Relaxed structures from a DFT study of SiMe3(NMe2) adsorbed on a free sheet of graphene

They can include metastable forms and reference structures, such as a clean host or a free molecule. Learned potentials proposed many of the starting structures, and made any amorphous part.

A slab (C55H15NSi), relaxed in r2SCAN+rVV10 with the first atom held:
72
Lattice="12.2736 0 0 -6.1368 10.6293 0 0 0 21" pbc="T T F"
C 0 0 5.001
C 2.455 0 4.994
C 4.909 0 4.992
C 7.364 0 4.997
C 9.819 0 5.001
C 0 1.417 4.999
C 2.455 1.417 5
C 4.909 1.417 4.998
C 7.364 1.417 4.995
C 9.819 1.417 4.995
C -1.228 2.126 4.992
C 1.227 2.126 4.999
C 3.682 2.126 5
C 6.137 2.126 4.996
C 8.591 2.126 4.989
C -1.227 3.543 4.98
C 1.227 3.543 4.995
C 3.682 3.543 5.002
C 6.137 3.543 4.993
C 8.591 3.543 4.978
C -2.455 4.252 4.972
C 0 4.252 4.981
C 2.454 4.252 4.999
C 4.909 4.252 4.999
C 7.364 4.252 4.981
C -2.455 5.669 4.967
C 0 5.669 4.975
C 2.455 5.669 4.997
C 4.909 5.669 4.999
C 7.364 5.669 4.98
C -3.683 6.378 4.971
C -1.228 6.378 4.967
C 1.227 6.377 4.987
C 3.682 6.377 5.001
C 6.137 6.377 4.992
C -3.682 7.795 4.971
C -1.228 7.795 4.971
C 1.227 7.795 4.992
C 3.682 7.795 5.002
C 6.137 7.795 4.995
C -4.909 8.503 4.987
C -2.455 8.504 4.97
C 0 8.503 4.986
C 2.454 8.503 5
C 4.909 8.503 5.002
C -4.909 9.921 4.995
C -2.455 9.92 4.985
C 0 9.92 4.993
C 2.455 9.921 5
C 4.909 9.921 5.002
H 8.687 4.752 7.533
H -1.297 4.769 7.645
H -2.41 7.705 7.59
H -0.065 6.013 7.934
H -3.934 8.159 8.35
C -0.601 5.162 8.388
H 7.289 5.324 8.429
C 8.308 4.943 8.538
H 0.143 4.38 8.589
C -2.919 7.804 8.552
H 8.257 3.986 9.063
H -2.4 8.583 9.116
Si -2.909 6.169 9.473
N -1.301 5.524 9.605
H 0.151 6.926 10.299
C -0.387 6.017 10.616
H 0.369 5.257 10.845
H 7.616 6.673 11.128
C -3.596 6.419 11.191
H -0.919 6.242 11.54
H -3.102 7.232 11.726
H 8.766 5.512 11.793

A slab (C55H15NSi), relaxed in r2SCAN+rVV10 with the first atom held:
72
Lattice="12.2736 0 0 -6.1368 10.6293 0 0 0 21" pbc="T T F"
C 0 0 5.001
C 3.683 6.378 4.949
C 1.228 7.795 4.949
C 2.455 8.503 4.95
C 2.455 0 5.002
C 4.91 0 4.989
C 7.364 0 4.974
C 9.819 0 4.976
C 0 1.417 5.001
C 2.455 1.417 4.999
C 4.91 1.417 4.992
C 7.365 1.417 4.986
C 9.819 1.417 4.989
C -1.227 2.126 4.996
C 1.228 2.126 4.997
C 3.683 2.126 4.993
C 6.137 2.126 4.99
C 8.592 2.126 4.99
C -1.227 3.543 4.993
C 1.228 3.543 4.985
C 3.683 3.543 4.982
C 6.137 3.543 4.989
C 8.592 3.543 4.994
C -2.454 4.252 4.994
C 0 4.252 4.985
C 2.455 4.252 4.972
C 4.91 4.252 4.98
C 7.365 4.252 4.992
C -2.454 5.669 4.992
C 0.001 5.669 4.975
C 2.455 5.669 4.952
C 4.91 5.669 4.969
C 7.365 5.669 4.992
C -3.682 6.378 4.995
C -1.227 6.378 4.983
C 1.228 6.378 4.955
C 6.137 6.378 4.982
C -3.682 7.795 4.997
C -1.227 7.795 4.98
C 3.683 7.794 4.952
C 6.137 7.795 4.985
C -4.909 8.504 4.997
C -2.454 8.504 4.993
C 0.001 8.503 4.964
C 4.91 8.504 4.971
C -4.909 9.921 5.003
C -2.454 9.921 4.995
C 0 9.92 4.975
C 2.455 9.921 4.964
C 4.91 9.921 4.982
H 3.538 9.262 7.497
H 2.955 6.137 7.601
H 1.261 9.02 7.699
H 0.33 7.514 7.815
H 4.546 6.053 8.356
C 0.658 8.409 8.372
H 4.98 9.061 8.481
C 3.896 9.196 8.526
C 3.478 6.174 8.56
H -0.243 8.982 8.623
H 3.693 10.153 9.012
H 3.151 5.309 9.145
Si 3.109 7.781 9.459
N 1.402 8.082 9.573
H 0.257 6.354 10.082
C 0.594 7.316 10.502
H -0.304 7.881 10.778
H 4.908 7.651 11.132
C 3.817 7.687 11.186
H 1.149 7.11 11.417
H 3.493 6.795 11.725
H 3.542 8.562 11.779
